Relaxed point defects in Sc6Hf2N7 (P-1)

Each is one defect in a periodic cell, named by the atoms that it adds and removes. Nearby atoms may have rearranged, and its site needn't be the most stable one. Unless it was free, the lattice is the bulk crystal's, which may come from another functional.

O in place of one N atom (Hf10N34OSc30), relaxed in r2SCAN:
75
Lattice="6.444 -3.5817 -6.0898 -0.9282 7.3225 -6.0994 4.6135 1.7053 12.1943" pbc="T T T"
Sc 4.573 4.534 -10.235
N 5.518 2.804 -9.142
Sc 6.459 1.073 -8.049
Sc 4.563 3.673 -7.259
Sc 2.667 6.056 -6.486
Sc 1.926 3.133 -5.707
Sc 7.449 3.133 -5.7
N 4.596 -1.087 -5.318
N 3.672 4.365 -5.321
Sc 6.478 0.067 -4.923
Sc 0.029 5.519 -4.935
Sc 5.557 5.513 -4.931
N 2.767 1.394 -4.555
Sc 4.578 2.667 -4.14
N 7.396 -1.56 -3.799
N 0.935 3.89 -3.801
N 6.461 3.888 -3.798
Hf 3.713 -0.289 -3.422
Hf 2.791 5.163 -3.427
N 5.52 0.935 -3.038
Hf 1.808 2.157 -2.672
Hf 7.331 2.163 -2.671
Hf 0.883 7.605 -2.673
N 4.585 -2.021 -2.291
N 3.663 3.429 -2.283
Sc 6.464 -0.805 -1.951
Sc 5.542 4.656 -1.956
N 2.759 0.484 -1.528
N 8.29 0.468 -1.541
N 1.832 5.921 -1.535
Sc 4.585 1.787 -1.195
N 7.373 -2.499 -0.768
N 0.938 2.952 -0.765
N 6.439 2.95 -0.763
Sc 2.656 4.215 -0.408
Sc 8.198 4.183 -0.388
Sc 1.908 1.243 0.384
Sc 7.459 1.257 0.389
O 3.676 2.485 0.773
N 9.206 2.493 0.778
Sc 5.588 3.658 1.17
N 2.776 -0.466 1.538
N 8.298 -0.48 1.546
N 1.857 4.961 1.537
N 7.367 4.965 1.54
Sc 4.597 0.769 1.975
Sc 3.661 6.244 1.957
N 6.456 2.016 2.292
N 5.544 7.466 2.295
Hf 9.247 -2.16 2.68
Hf 2.773 3.312 2.725
Hf 8.326 3.287 2.677
N 5.526 -0.932 3.049
N 4.602 4.506 3.04
Hf 7.339 0.284 3.427
Hf 6.414 5.734 3.427
N 3.668 1.561 3.792
N 9.196 1.557 3.806
N 2.745 7.012 3.801
Sc 5.549 2.781 4.143
N 8.287 -1.397 4.564
N 7.362 4.052 4.558
Sc 4.574 -0.067 4.937
Sc 10.1 -0.071 4.941
Sc 3.655 5.385 4.935
N 6.456 1.08 5.326
N 5.534 6.533 5.323
Sc 2.679 2.31 5.714
Sc 8.204 2.313 5.712
Sc 7.463 -0.609 6.489
N 3.684 0.622 6.872
Sc 5.566 1.773 7.264
Sc 3.669 4.373 8.053
N 4.611 2.642 9.147
Sc 5.556 0.91 10.24
